Relaxed structures from a DFT study of gaseous InCl3(py); name: trichloro(pyridine)indium

They can include metastable forms and fragments. An ion may have rearranged or come apart. Learned potentials proposed many of the starting structures.

The neutral form of InCl3(py) (5 C, 3 Cl, 5 H, 1 In and 1 N atoms, singlet), relaxed in ωB97X-D3(BJ):
15
pbc="F F F"
In -1.479 1.218 1.922
Cl 0.219 1.874 3.367
Cl -2.779 -0.562 2.646
Cl -2.571 2.827 0.649
C -0.651 0.273 -0.95
C 0.064 -0.369 -1.954
C 1.234 -1.049 -1.614
C 1.65 -1.062 -0.282
C 0.88 -0.396 0.664
N -0.243 0.251 0.326
H -1.569 0.831 -1.153
H -0.294 -0.331 -2.985
H 1.818 -1.563 -2.381
H 2.561 -1.58 0.026
H 1.16 -0.36 1.72

The cation of InCl3(py) (5 C, 3 Cl, 5 H, 1 In and 1 N atoms, charge +1, doublet), relaxed in ωB97X-D3(BJ):
15
pbc="F F F"
In -1.19 1.147 1.996
Cl 0.087 1.286 3.851
Cl -3.485 0.446 1.759
Cl -2.579 2.817 0.958
C -0.719 0.039 -0.813
C -0.058 -0.577 -1.864
C 1.24 -1.051 -1.656
C 1.837 -0.889 -0.405
C 1.12 -0.261 0.602
N -0.133 0.189 0.392
H -1.735 0.428 -0.919
H -0.557 -0.683 -2.829
H 1.783 -1.544 -2.468
H 2.851 -1.243 -0.206
H 1.538 -0.104 1.601

The anion of InCl3(py) (5 C, 3 Cl, 5 H, 1 In and 1 N atoms, charge -1, doublet), relaxed in ωB97X-D3(BJ):
15
pbc="F F F"
In -1.406 1.138 1.829
Cl 0.059 1.882 3.53
Cl -2.934 -0.404 2.769
Cl -2.617 2.894 0.807
C -0.649 0.248 -0.993
C 0.058 -0.392 -1.975
C 1.268 -1.086 -1.674
C 1.687 -1.058 -0.31
C 0.949 -0.404 0.64
N -0.239 0.259 0.338
H -1.57 0.794 -1.207
H -0.326 -0.353 -2.999
H 1.845 -1.603 -2.444
H 2.612 -1.554 0.002
H 1.262 -0.36 1.686

The neutral form of InCl2(py) (5 C, 2 Cl, 5 H, 1 In and 1 N atoms, doublet), relaxed in ωB97X-D3(BJ):
14
pbc="F F F"
In -2.927 -0.808 -0.067
Cl -2.713 -1.832 -2.203
Cl -2.679 -2.227 1.824
C -0.107 0.061 1.171
C 1.205 0.515 1.254
C 1.877 0.84 0.075
C 1.215 0.696 -1.145
C -0.098 0.238 -1.14
N -0.736 -0.065 -0.004
H -0.678 -0.231 2.056
H 1.689 0.604 2.229
H 2.91 1.197 0.106
H 1.706 0.929 -2.091
H -0.665 0.085 -2.063

The cation of InCl2(py) (5 C, 2 Cl, 5 H, 1 In and 1 N atoms, charge +1, singlet), relaxed in ωB97X-D3(BJ):
14
pbc="F F F"
In -2.497 -1.316 -0.113
Cl -3.154 -1.461 -2.259
Cl -3.132 -1.857 1.976
C -0.005 -0.097 1.167
C 1.22 0.544 1.257
C 1.846 0.971 0.083
C 1.224 0.744 -1.147
C -0.002 0.099 -1.167
N -0.596 -0.311 -0.027
H -0.54 -0.454 2.051
H 1.675 0.704 2.237
H 2.813 1.478 0.127
H 1.683 1.063 -2.085
H -0.535 -0.106 -2.1

The anion of InCl2(py) (5 C, 2 Cl, 5 H, 1 In and 1 N atoms, charge -1, singlet), relaxed in ωB97X-D3(BJ):
14
pbc="F F F"
In 2.678 -1.279 3.923
Cl 0.349 -2 3.19
Cl 3.112 0.328 1.996
C -0.153 1.195 -1.885
C 0.598 0.835 -0.765
C 0.05 -0.069 0.145
C -1.227 -0.568 -0.112
C -1.894 -0.142 -1.262
N -1.378 0.723 -2.142
H 0.251 1.903 -2.619
H 1.597 1.246 -0.592
H 0.605 -0.377 1.035
H -1.689 -1.279 0.58
H -2.9 -0.516 -1.491
